Relaxed structures: CuGa2 with Ag on 2 of 7 Cu sites and Al on 7 of 14 Ga sites

The cell and atoms relaxed within their starting symmetry. The learned potential PET-MAD chose the sites of any additives.

The crystal (Ag2Al7Cu5Ga7), relaxed in r2SCAN:
21
Lattice="6.4071 -0.0052 0.0011 1.2757 6.9698 -0.0577 2.5624 2.0741 7.5013" pbc="T T T"
Ag 7.681 6.95 -0.047
Ga 4.418 1.851 0.285
Ga 7.106 4.403 0.731
Ag 5.128 6.276 1.021
Ga 1.93 1.135 1.49
Al 4.466 3.842 1.801
Cu 2.573 5.572 2.102
Ga 7.111 7.327 2.614
Al 1.914 3.236 2.895
Cu 6.402 4.879 3.169
Ga 4.457 6.581 3.601
Al 5.765 2.536 3.955
Cu 3.837 4.155 4.258
Al 8.34 5.813 4.564
Al 3.214 1.771 4.964
Cu 7.694 3.461 5.347
Al 5.763 5.116 5.618
Ga 8.251 7.987 5.862
Cu 5.11 2.765 6.409
Al 3.215 4.49 6.714
Ga 5.762 7.207 7.038
